Relaxed structures: Im-3m W(110) on P42/mnm MoO2(100)

6 cells of W(110) on 3 of MoO2(100), with [1-1-1] along [001]; the film is strained by −1.1% and −4.8% in the plane and +2.4% along its normal. The learned potential PET-MAD placed the film on the substrate, for up to three pairs of terminations. DFT then relaxed up to 6 Å on each side of the interface, with the rest of the substrate held and the rest of the film rigid, and the same atoms of each slab alone.

The interface (Mo15O30W36), relaxed in r2SCAN+rVV10:
81
Lattice="2.7057 0 0 0 14.7359 0 0 0 38.4" pbc="T T F"
O 1.347 0.172 6.789
O 1.347 5.083 6.789
O 1.347 9.995 6.789
Mo 2.702 0.019 8.13
Mo 2.702 4.931 8.13
Mo 2.702 9.843 8.13
O 1.351 3.776 9.002
O 1.351 8.688 9.002
O 1.351 13.6 9.002
O 0.001 1.397 9.373
O 0.001 6.309 9.373
O 0.001 11.221 9.373
Mo 1.352 2.443 10.546
Mo 1.352 7.355 10.546
Mo 1.352 12.267 10.546
O 2.705 3.531 11.55
O 2.705 8.443 11.55
O 2.705 13.355 11.55
O 1.353 1.068 11.871
O 1.353 5.98 11.871
O 1.353 10.892 11.871
Mo 0 0 12.962
Mo 0 4.912 12.962
Mo 0 9.824 12.962
O 1.372 3.808 14.003
O 1.35 8.713 14.004
O 1.335 13.62 13.983
O 0.051 1.353 14.352
O 2.683 6.265 14.359
O 2.683 11.178 14.357
Mo 1.403 2.459 15.398
Mo 1.313 7.377 15.398
Mo 1.349 12.322 15.399
O 0.055 3.564 16.427
O 2.649 8.482 16.435
O 0.003 13.433 16.374
O 1.517 1.144 16.866
O 1.379 6.037 16.894
O 1.164 10.979 16.899
Mo 0.043 4.889 17.817
Mo 2.506 9.828 17.801
Mo 0.192 0.018 17.851
O 1.574 13.343 18.705
O 1.466 3.329 18.913
O 0.794 8.181 18.945
W 0.151 2.398 20.252
W 1.27 4.902 20.308
W 2.157 7.3 20.286
W 0.532 9.774 20.313
W 1.936 14.731 20.287
W 1.293 12.184 20.354
W 1.132 1.124 22.601
W 2.093 3.574 22.555
W 0.311 6.024 22.613
W 1.276 8.481 22.579
W 2.151 10.942 22.617
W 0.305 13.405 22.585
W 0.285 2.344 24.878
W 1.192 4.793 24.885
W 2.121 7.253 24.884
W 0.32 9.708 24.894
W 1.216 12.17 24.887
W 2.089 14.62 24.89
W 1.204 1.108 27.166
W 2.106 3.564 27.166
W 0.302 6.02 27.166
W 1.204 8.476 27.166
W 2.106 10.932 27.166
W 0.302 13.388 27.166
W 0.304 2.335 29.442
W 1.206 4.791 29.442
W 2.108 7.247 29.442
W 0.304 9.703 29.442
W 1.206 12.159 29.442
W 2.108 14.615 29.442
W 1.208 1.106 31.655
W 2.11 3.562 31.655
W 0.306 6.018 31.655
W 1.208 8.474 31.655
W 2.11 10.93 31.655
W 0.306 13.386 31.655

The strained slab of Im-3m W(110) alone (W36), relaxed in r2SCAN+rVV10:
36
Lattice="2.7057 0 0 0 14.7359 0 0 0 25.6" pbc="T T F"
W 0.301 2.283 7.143
W 1.203 4.739 7.143
W 2.105 7.195 7.143
W 0.301 9.651 7.143
W 1.204 12.107 7.143
W 2.105 14.563 7.143
W 1.203 1.056 9.37
W 2.105 3.512 9.37
W 0.301 5.968 9.37
W 1.203 8.424 9.37
W 2.105 10.88 9.37
W 0.301 13.336 9.37
W 0.301 2.284 11.668
W 1.202 4.74 11.668
W 2.104 7.196 11.668
W 0.301 9.652 11.668
W 1.202 12.108 11.668
W 2.104 14.564 11.668
W 1.202 1.056 13.944
W 2.104 3.512 13.944
W 0.3 5.968 13.944
W 1.202 8.424 13.944
W 2.104 10.88 13.944
W 0.3 13.336 13.944
W 0.302 2.282 16.221
W 1.204 4.738 16.221
W 2.106 7.194 16.221
W 0.302 9.65 16.221
W 1.204 12.106 16.221
W 2.106 14.562 16.221
W 1.206 1.053 18.434
W 2.108 3.509 18.434
W 0.304 5.965 18.434
W 1.206 8.421 18.434
W 2.108 10.877 18.434
W 0.304 13.333 18.434
